Relaxed surfaces of CdO3Li4 (Imm2)

Miller indices refer to the conventional cell with roughly a = 3.4 Å, b = 9.9 Å, c = 4.9 Å. A slab's termination, or an adsorbate's site, needn't be the most stable one. Unless it was free, the lattice is the bulk crystal's, which may come from another functional.

A (031) slab (8 Cd, 32 Li and 24 O atoms), relaxed in r2SCAN with the first 26 atoms held:
64
Lattice="6.6258 0 0 1.6564 8.8836 0 0 0 25.7882" pbc="T T F"
Li 1.656 1.008 11.008
Li 4.969 1.008 11.008
Li 3.313 3.555 11.553
Li 6.626 3.555 11.553
O 3.313 1.737 11.741
O 6.626 1.737 11.741
O 3.313 7.57 11.923
O 6.626 7.57 11.923
O 1.656 4.457 12.058
O 4.969 4.457 12.058
Li 3.313 5.76 12.434
Li 6.626 5.76 12.434
Cd 1.656 8.683 12.768
Cd 4.969 8.683 12.768
Li 1.656 2.449 12.894
Li 4.969 2.449 12.894
Li 1.656 4.766 13.86
Li 4.969 4.766 13.86
Li 3.313 7.313 14.406
Li 6.626 7.313 14.406
O 3.313 5.495 14.593
O 6.626 5.495 14.593
O 1.656 2.444 14.775
O 4.969 2.444 14.775
O 1.656 8.215 14.91
O 4.969 8.215 14.91
Li 3.329 6.285 8.097
Li 6.64 6.45 8.096
Li 1.669 8.797 8.62
Li 4.954 8.801 8.573
Li 1.656 2.79 8.693
O 1.701 6.91 8.766
O 4.961 6.858 8.83
O 1.667 0.837 9.147
O 4.957 0.625 9.253
O 3.183 3.746 9.297
O 6.764 3.713 9.343
Li 3.512 1.907 9.604
Li 6.424 1.898 9.617
Cd 4.982 4.817 9.789
Cd 1.65 5.165 10.022
Li 3.368 7.683 9.993
Li 6.532 7.721 10.035
Li 1.638 0.663 15.136
Li 4.989 0.662 15.147
Cd 3.312 3.542 15.648
Li 1.638 6.152 15.641
Li 4.988 6.173 15.643
Cd 6.627 3.477 15.713
Li 1.663 8.758 16.583
Li 3.306 0.11 16.721
O 1.552 0.344 17.481
O 5.075 0.377 17.453
Li 1.883 2.145 17.64
Li 4.756 2.164 17.584
O 1.625 6.028 17.566
O 5.001 5.975 17.579
O 3.315 3.283 17.82
O 6.631 3.032 17.901
Cd 3.337 7.153 17.944
Cd 6.597 7.228 17.986
Li 1.642 4.288 18.133
Li 4.995 4.256 18.17
Li 6.621 1.202 18.318
